Relaxed structures: amorphous W55Fe30B15

A learned potential made each cell by melting and quenching, and DFT then relaxed it at 0 K.

A cell of the glass, with its volume free (B14Fe29W53), relaxed in r2SCAN:
96
Lattice="10.862 0 0 0 10.862 0 0 0 10.862" pbc="T T T"
W 5.413 5.307 0.032
W 2.348 1.678 0.114
Fe 0.244 3.584 0.196
Fe 2.745 4.328 0.233
W 2.677 6.737 0.213
W 10.797 10.365 0.299
Fe 6.433 2.543 0.639
W 2.685 9.562 0.725
W 8.536 4.479 0.823
W 5.114 0.087 1.383
W 4.712 7.976 1.44
Fe 9.219 8.35 1.395
W 7.281 6.699 1.487
W 0.663 7.928 1.599
B 7.345 0.716 1.656
B 1.71 3.21 1.73
Fe 1.031 5.232 1.653
W 10.835 1.709 1.765
W 4.172 2.927 1.853
Fe 6.861 9.201 2.069
Fe 3.839 5.626 2.289
Fe 6.144 4.338 2.354
B 6.132 1.819 2.548
Fe 9.789 6.258 2.48
Fe 1.222 10.313 2.573
W 9.246 10.52 2.595
W 8.376 2.516 2.728
B 3.356 10.436 2.771
Fe 2.256 1.541 2.9
Fe 2.888 8.23 3.305
Fe 2.406 4.214 3.431
W 10.769 3.653 3.533
Fe 1.231 6.359 3.621
W 5.463 6.891 3.769
Fe 4.931 9.498 3.813
W 6.943 0.139 3.871
Fe 4.438 1.136 3.856
W 7.939 5.004 3.905
W 8.263 7.914 3.871
W 10.783 8.804 4.124
Fe 6.257 2.69 4.396
B 3.188 6.237 4.351
W 0.115 0.991 4.614
W 4.478 4.374 4.806
W 2.424 10.428 4.891
W 10.153 5.811 5.018
Fe 2.383 2.417 5.089
W 8.601 2.304 5.34
B 3.937 8.774 5.482
B 4.574 2.192 5.621
W 8.82 10.323 5.598
W 1.758 7.744 5.658
W 6.529 8.465 5.726
Fe 6.369 5.756 5.854
W 2.076 5.15 6.152
Fe 4.106 6.916 6.33
W 6.422 0.59 6.432
Fe 9.329 7.855 6.452
W 0.044 3.275 6.629
B 10.238 1.018 6.806
W 0.219 9.716 6.808
Fe 1.548 1.098 6.955
W 5.99 3.24 7.043
W 8.294 4.71 6.986
B 4.469 4.975 6.988
Fe 3.295 3.196 7.099
Fe 4.025 0.968 7.221
B 7.68 6.911 7.171
Fe 2.794 9.504 7.185
W 5.129 9.409 7.613
W 10.509 5.948 7.662
W 8.534 2.051 7.895
W 7.665 8.959 8.208
W 5.829 6.426 8.256
W 1.671 7.287 8.331
Fe 9.417 10.742 8.649
B 2.557 1.741 8.708
W 1.57 3.963 8.835
Fe 3.493 5.578 8.754
W 6.421 0.862 9.124
W 1.515 10.208 9.106
W 0.207 1.747 9.194
Fe 9.7 4.007 9.163
Fe 3.71 8.178 9.324
W 4.382 3.137 9.418
W 7.108 3.739 9.419
W 10.042 8.411 9.354
W 8.154 6.222 9.489
W 3.99 10.858 9.545
W 6.014 8.487 10.185
B 1.207 8.335 10.324
W 10.804 6.131 10.418
B 8.143 8.047 10.591
W 8.819 1.818 10.796
W 8.034 10.186 10.83
B 4.719 1.631 10.858

A cell of the glass, with its volume free (B16Fe31W57), relaxed in r2SCAN:
104
Lattice="11.124 0 0 0 11.124 0 0 0 11.124" pbc="T T T"
Fe 9.289 6.003 0.051
W 6.865 6.621 0.1
Fe 7.325 11.118 0.095
W 4.308 7.371 0.323
W 6.123 2.592 0.479
W 8.675 8.539 0.794
W 8.75 2.225 0.884
W 2.278 5.683 0.918
W 0.028 7.263 0.905
W 3.3 2.814 0.953
W 3.401 9.756 0.972
W 0.691 10.046 1.051
Fe 4.918 0.619 1.282
W 0.399 1.834 1.363
B 2.153 7.933 1.492
B 1.53 3.747 1.631
W 8.055 4.581 1.616
W 6.176 9.212 1.66
W 4.949 4.843 1.803
W 9.37 10.92 1.758
W 10.751 4.562 2.069
Fe 2.479 0.617 2.331
W 7.005 0.758 2.619
W 6.784 6.552 2.8
Fe 9.444 6.643 2.809
W 3.932 7.408 3.004
Fe 6.723 3.343 3.128
Fe 10.767 8.849 3.06
Fe 2.725 4.578 3.263
W 4.496 2.284 3.353
W 9.561 2.409 3.397
W 2.056 9.416 3.409
W 4.576 10.523 3.407
Fe 0.123 0.169 3.509
W 1.167 6.735 3.473
W 8.393 9.011 3.494
W 1.478 2.533 3.716
Fe 8.73 0.357 4.474
B 7.434 2.02 4.473
W 8.389 4.599 4.538
W 5.004 4.997 4.484
B 8.1 6.995 4.577
W 6.144 8.447 4.651
W 0.137 4.523 4.919
B 2.769 7.652 4.916
Fe 10.159 7.288 4.998
B 4.017 0.941 5.159
W 6.176 0.212 5.374
Fe 2.7 5.636 5.364
B 7.76 9.81 5.445
Fe 1.076 8.602 5.526
W 1.728 0.381 5.568
Fe 10.678 1.699 5.632
W 3.645 9.607 5.642
W 10.219 9.922 5.58
W 5.882 2.921 5.861
Fe 6.795 5.975 5.853
B 0.732 6.461 5.916
W 3.288 3.016 6.045
B 1.144 2.769 6.173
B 9.614 3.734 6.16
W 4.631 7.196 6.299
W 8.376 1.922 6.527
W 8.285 8.027 6.639
Fe 8.335 10.727 7.06
W 9.938 5.798 7.157
Fe 1.463 4.644 7.279
W 4.004 0.665 7.355
W 7.776 4.252 7.515
Fe 4.345 5.006 7.45
W 2.2 7.139 7.498
W 6.008 9.336 7.463
W 10.872 8.283 7.671
B 3.77 8.798 7.711
Fe 1.86 9.882 7.707
W 10.651 0.14 7.815
Fe 6.396 0.731 7.882
Fe 1.578 1.651 8.032
W 10.588 3.141 8.059
W 6.901 6.499 8.449
W 5.75 2.956 8.655
Fe 4.555 7.242 8.94
W 3.167 3.268 9.052
B 9.069 5.311 9.166
W 8.392 1.835 9.3
W 8.497 10.075 9.301
Fe 8.936 7.592 9.368
B 5.924 10.592 9.378
Fe 2.657 5.668 9.489
W 0.136 6.021 9.548
Fe 4.007 9.587 9.497
B 6.338 1.164 9.865
Fe 10.838 9.348 9.93
Fe 1.826 10.781 9.861
W 4.079 0.94 10.069
Fe 6.448 8.744 10.107
W 10.857 1.08 10.165
Fe 7.578 4.248 10.185
W 1.952 8.134 10.214
W 4.939 4.902 10.295
B 1.965 1.717 10.47
Fe 1.168 3.669 10.53
Fe 9.972 3.795 10.511
B 5.32 10.28 10.988

A cell of the glass, with its volume free (B14Fe29W53), relaxed in r2SCAN:
96
Lattice="10.8444 0 0 0 10.8444 0 0 0 10.8444" pbc="T T T"
W 4.314 0.347 0.328
W 0.524 2.468 0.268
W 10.771 10.213 0.387
W 4.148 5.452 0.582
W 6.923 7.288 0.551
B 2.384 9.927 0.586
W 8.78 3.223 0.664
W 3.953 8.209 0.824
Fe 10.598 4.951 1.028
Fe 8.264 9.791 1.043
W 6.533 4.428 1.128
Fe 1.61 6.598 1.148
Fe 6.581 1.241 1.242
W 10.006 7.686 1.271
W 2.047 0.949 1.834
Fe 9.413 1.041 1.774
W 2.139 4.079 1.893
Fe 5.883 9.511 1.934
W 4.448 2.718 1.964
W 8.571 5.538 2.497
W 1.832 8.995 2.645
W 5.799 6.915 2.837
B 4.902 4.815 2.896
W 0.044 2.803 3.011
B 10.822 4.99 3.01
W 7.712 2.716 3.095
W 3.1 6.507 3.077
W 8.056 8.293 3.06
B 4.202 8.671 3.092
Fe 7.483 0.024 3.191
W 4.277 0.184 3.222
W 10.174 9.992 3.286
W 10.543 7.053 3.668
B 3.518 4.264 3.84
Fe 2.644 2.387 3.912
Fe 6.759 4.83 3.989
Fe 1.489 0.238 4.396
B 1.696 7.379 4.521
W 5.235 2.973 4.565
W 1.501 4.882 4.586
W 9.361 1.521 4.7
W 5.927 8.987 4.674
Fe 9.693 4.405 4.856
W 4.675 5.945 5.106
Fe 6.622 0.976 5.158
W 3.252 9.04 5.22
W 7.7 6.685 5.348
W 8.551 9.697 5.452
W 3.893 0.905 5.734
W 0.941 2.334 5.742
W 0.568 8.837 5.741
W 7.662 3.416 5.908
Fe 10.617 6.402 5.905
B 10.612 0.134 6.026
W 3.306 3.738 6.303
W 2.541 6.601 6.481
B 7.041 8.46 6.631
Fe 1.808 0.17 6.917
Fe 5.96 4.938 6.903
Fe 9.243 7.904 7.028
W 8.32 1.034 7.128
Fe 0.682 4.559 7.067
W 5.89 10.403 7.139
Fe 5.758 2.338 7.233
Fe 9.843 2.995 7.16
W 4.914 7.759 7.274
B 3.715 10.015 7.319
B 0.076 1.183 7.574
W 8.717 5.506 7.609
Fe 2.177 8.796 7.79
B 2.429 5.081 8.039
Fe 7.993 9.62 8.121
W 10.569 9.867 8.149
W 0.495 6.877 8.222
Fe 1.616 2.723 8.416
W 4.006 1.205 8.543
Fe 7.145 7.409 8.489
W 7.652 3.398 8.817
Fe 4.044 3.978 8.769
Fe 3.328 6.706 9.124
Fe 3.927 9.364 9.327
W 9.725 1.457 9.406
W 10.244 4.228 9.353
W 5.985 5.444 9.358
W 6.982 0.996 9.497
W 1.781 0.342 9.595
B 5.176 7.532 9.736
W 9.257 8.061 9.739
B 8.817 10.296 9.894
W 1.783 4.897 10.124
W 6.354 9.47 10.144
W 1.408 8.312 10.242
Fe 5.43 2.821 10.314
B 10.81 6.375 10.384
Fe 8.533 5.656 10.487
Fe 3.037 2.625 10.669

A cell of the glass, with its volume free (B16Fe31W57), relaxed in r2SCAN:
104
Lattice="11.1328 0 0 0 11.1328 0 0 0 11.1328" pbc="T T T"
W 4.11 9.227 0.04
Fe 5.099 1.061 0.058
B 5.427 5.001 0.178
W 0.046 10.843 0.279
W 10.739 8.037 0.518
B 10.943 4.306 0.672
Fe 0.95 5.973 0.812
Fe 11.085 2.278 0.858
Fe 6.25 10.105 1.051
W 7.866 7.979 1.18
Fe 7.467 1.104 1.263
W 1.951 3.685 1.29
W 9.457 5.831 1.262
W 5.322 7.209 1.33
Fe 5.961 2.934 1.495
B 4.341 10.995 1.509
W 2.307 7.959 1.612
B 9.515 9.565 1.631
W 8.864 3.201 1.838
Fe 7.012 5.256 1.754
Fe 2.498 10.485 2.028
Fe 9.644 0.601 2.129
B 2.426 5.705 2.111
W 3.599 2.005 2.238
W 4.4 4.668 2.204
W 0.36 9.568 2.674
Fe 11.082 4.22 2.781
Fe 4.678 9.297 2.881
W 5.753 0.889 3.024
W 1.034 1.351 2.964
W 7.787 10.121 3.018
W 0.666 6.731 3.377
W 9.39 7.932 3.383
W 6.724 3.671 3.743
W 3.551 6.807 3.675
W 8.836 5.314 3.935
Fe 8.157 1.523 3.974
Fe 2.051 4.46 3.98
W 6.566 7.435 3.952
B 5.188 5.321 4.218
Fe 2.485 8.964 4.321
W 3.274 0.273 4.389
B 1.16 10.633 4.442
Fe 10.149 10.988 4.406
W 10.473 2.583 4.567
W 4.32 3.021 4.659
B 4.631 8.423 4.858
W 5.933 10.373 5.013
W 0.09 8.737 5.278
B 4.893 6.734 5.417
W 8.425 9.33 5.538
W 10.911 5.243 5.615
Fe 3.706 5.076 5.738
W 8.47 3.467 5.945
Fe 6.335 2.028 5.952
W 1.89 3.09 6.104
W 6.34 5.142 6.097
W 1.869 6.726 6.213
W 0.745 0.575 6.321
W 8.904 0.751 6.351
W 8.56 6.739 6.383
W 3.669 9.594 6.625
W 3.922 1.163 6.732
W 6.031 8.214 6.663
B 4.755 3.425 6.949
B 10.452 9.939 7.116
B 4.667 6.36 7.167
Fe 10.565 7.716 7.415
B 6.517 3.39 7.547
B 0.99 4.749 7.503
W 6.438 10.949 7.478
W 10.64 2.943 7.571
Fe 1.523 8.988 7.561
W 3.045 4.839 8.088
W 8.389 9.209 8.139
Fe 7.97 2.127 8.322
W 8.134 4.781 8.262
Fe 10.445 5.525 8.278
Fe 6.69 6.861 8.467
Fe 2.451 2.162 8.557
W 9.846 0.312 8.735
Fe 5.307 2.084 8.684
W 3.824 7.744 8.676
Fe 1.426 11.074 8.747
W 5.419 4.87 8.928
W 4.096 10.785 9.034
W 1.218 6.89 9.273
Fe 10.823 9.191 9.304
Fe 0.257 1.834 9.742
W 9.124 7.145 9.69
W 7.028 0.302 9.905
W 1.131 4.133 9.852
W 6.44 8.746 9.949
W 9.511 3.817 10.197
B 5.252 6.84 10.247
Fe 1.84 9.229 10.321
W 6.943 3.173 10.505
B 10.733 5.764 10.459
W 3.966 3.277 10.646
Fe 7.21 5.947 10.656
Fe 9.134 1.442 10.845
Fe 8.819 9.908 10.81
W 3.276 5.961 10.883
W 2.455 0.895 11.124

A cell of the glass, with its volume free (B14Fe29W53), relaxed in r2SCAN:
96
Lattice="10.861 0 0 0 10.861 0 0 0 10.861" pbc="T T T"
W 8.18 4.295 0.089
W 2.699 5.373 0.061
W 1.956 2.06 0.187
W 5.416 4.948 0.209
W 10.057 2.091 0.295
W 4.435 0.694 0.383
B 7.224 6.293 0.566
Fe 6.019 2.627 0.866
Fe 0.245 6.125 0.919
W 7.386 8.472 1.08
Fe 2.187 9.95 1.064
W 10.444 8.423 1.153
W 9.23 10.73 1.288
B 0.68 0.672 1.562
W 3.82 3.427 1.869
W 4.535 9.202 1.923
W 6.533 0 2.062
W 7.995 2.216 2.148
W 2.39 7.5 2.13
Fe 1.552 4.789 2.23
W 9.842 4.255 2.316
W 5.62 6.558 2.297
Fe 1.191 2.607 2.445
Fe 6.818 4.391 2.489
W 8.487 6.594 2.531
B 3.514 5.529 2.571
W 2.962 0.816 2.73
W 0.669 9.796 3.13
W 10.106 1.492 3.353
W 5.472 2.111 3.51
Fe 10.782 7.082 3.477
W 8.946 9.328 3.577
W 6.483 8.504 3.994
Fe 2.143 5.66 4.189
Fe 2.946 9.409 4.234
Fe 4.997 10.556 4.23
Fe 2.801 3.022 4.305
W 4.083 7.104 4.255
W 4.865 4.539 4.387
B 9.452 5.476 4.366
B 1.715 7.673 4.379
W 0.268 3.842 4.64
W 7.69 0.721 4.697
Fe 8.17 3.475 4.687
Fe 7.094 5.774 4.651
Fe 1.371 0.767 4.814
B 10.123 0.027 4.988
B 3.683 1.281 4.967
B 6.3 2.715 5.534
W 8.771 7.475 5.486
B 4.555 8.833 5.621
W 0.491 9.036 5.676
B 5.472 1.079 5.801
W 0.22 6.256 5.931
Fe 9.923 1.948 6.2
W 2.545 4.79 6.321
Fe 5.708 7.096 6.267
W 6.339 9.923 6.437
Fe 1.792 2.277 6.514
W 3.367 10.58 6.527
W 2.773 7.505 6.561
Fe 6.343 4.539 6.668
W 8.982 10.121 6.724
B 7.398 6.272 6.816
W 4.352 2.766 6.868
Fe 7.355 1.717 7.146
Fe 0.521 0.143 7.254
Fe 0.055 4.004 7.256
Fe 10.2 8.062 7.802
Fe 7.653 8.184 7.84
W 9.06 5.512 7.943
W 4.737 8.483 8.052
Fe 1.644 9.05 8.284
W 5.288 0.656 8.377
W 4.221 5.492 8.391
B 7.449 10.684 8.379
Fe 9.015 3.059 8.605
W 1.026 6.299 8.635
Fe 9.373 0.758 8.704
W 2.626 0.937 8.736
Fe 0.35 2.086 8.748
W 2.143 3.734 8.693
W 6.571 3.512 8.881
B 2.986 7.404 8.981
W 6.625 6.426 9.145
B 0.039 8.31 9.716
W 8.856 9.431 9.725
W 4.28 2.937 9.859
Fe 3.428 9.671 9.856
W 6.142 9.629 10.041
W 10.789 4.317 10.129
W 0.514 10.572 10.104
W 7.432 1.333 10.193
W 9.113 6.833 10.215
Fe 1.803 7.959 10.614
W 4.526 7.454 10.704

A cell of the glass, with its volume free (B16Fe31W57), relaxed in r2SCAN:
104
Lattice="11.1357 0 0 0 11.1357 0 0 0 11.1357" pbc="T T T"
W 10.553 1.531 0.02
Fe 1.538 10.981 0.047
W 8.065 0.593 0.162
Fe 5.478 5.348 0.181
Fe 5.682 9.655 0.24
W 5.732 2.781 0.341
Fe 3.346 4.296 0.639
W 1.446 6.338 0.925
W 11.084 3.876 1.135
W 10.378 10.291 1.279
Fe 3.541 1.677 1.409
Fe 9.176 5.463 1.433
W 3.973 7.241 1.416
Fe 3.396 10.224 1.377
Fe 5.618 0.329 1.637
Fe 7.118 4.557 1.551
W 6.782 7.397 1.567
W 9.659 7.761 1.783
Fe 7.772 9.863 2.042
W 8.486 2.729 2.136
W 1.248 1.066 2.239
B 4.153 3.423 2.324
W 1.598 8.915 2.31
B 7.44 0.791 2.35
W 2.081 3.982 2.785
W 5.243 5.268 2.789
W 5.252 9.186 2.753
B 9.694 4.418 3.005
Fe 9.325 0.536 3.061
W 5.832 2.296 3.056
Fe 0.083 5.71 3.247
B 9.576 9.602 3.287
B 3.506 2.269 3.472
Fe 2.463 6.456 3.603
W 10.863 2.654 3.718
W 7.969 5.813 3.739
W 3.459 11.112 3.741
Fe 7.945 8.36 3.907
W 10.887 8.059 4.23
W 0.347 10.794 4.322
W 6.522 11.051 4.326
Fe 4.929 7.208 4.425
Fe 1.94 2.056 4.746
W 2.591 8.776 4.828
B 4.803 9.417 4.819
W 3.985 4.21 4.854
B 6.065 5.467 4.985
W 6.948 3.352 5.064
W 9.587 4.394 5.22
Fe 9.052 10.085 5.249
W 8.977 1.561 5.351
W 1.353 4.549 5.413
B 6.889 6.981 5.384
W 4.522 1.611 5.5
B 10.919 6.176 5.465
B 3.258 6.37 5.583
W 9.081 7.355 6.135
W 6.701 9.056 6.143
Fe 1.464 7.004 6.216
W 1.974 0.194 6.429
W 11.127 2.492 6.645
Fe 7.527 5.39 6.609
W 6.858 0.88 6.824
W 0.084 9.044 6.778
W 4.318 10.109 6.775
Fe 10.642 0.181 7.01
Fe 2.736 2.704 6.992
W 5.211 6.485 6.96
B 2.277 8.937 6.988
W 5.375 3.465 7.184
W 8.402 3.362 7.602
W 2.896 5.224 7.562
W 10.812 5.395 7.62
W 8.688 9.738 7.756
Fe 4.246 1.109 8.028
B 1.237 3.735 7.984
B 5.479 8.573 7.98
Fe 7.409 7.471 8.211
Fe 3.567 7.917 8.199
W 9.141 1.253 8.714
B 8.752 5.403 8.729
W 1.265 7.34 8.736
Fe 9.743 7.676 8.829
W 2.073 10.142 8.812
Fe 1.295 1.557 8.874
W 6.382 4.926 8.996
W 6.444 10.431 8.978
B 4.352 9.594 9.142
Fe 6.493 2.039 9.179
Fe 10.663 3.362 9.314
W 3.906 3.275 9.515
W 10.556 10.406 9.535
Fe 1.493 4.62 9.859
W 3.5 6.125 9.992
W 5.599 7.677 10.013
W 3.939 0.451 10.361
W 10.479 5.826 10.414
W 8.414 3.555 10.535
W 7.927 6.345 10.612
B 6.018 0.663 10.731
Fe 3.002 8.707 10.695
W 8.305 8.98 10.678
W 0.366 8.476 10.915
Fe 1.82 2.463 11.091
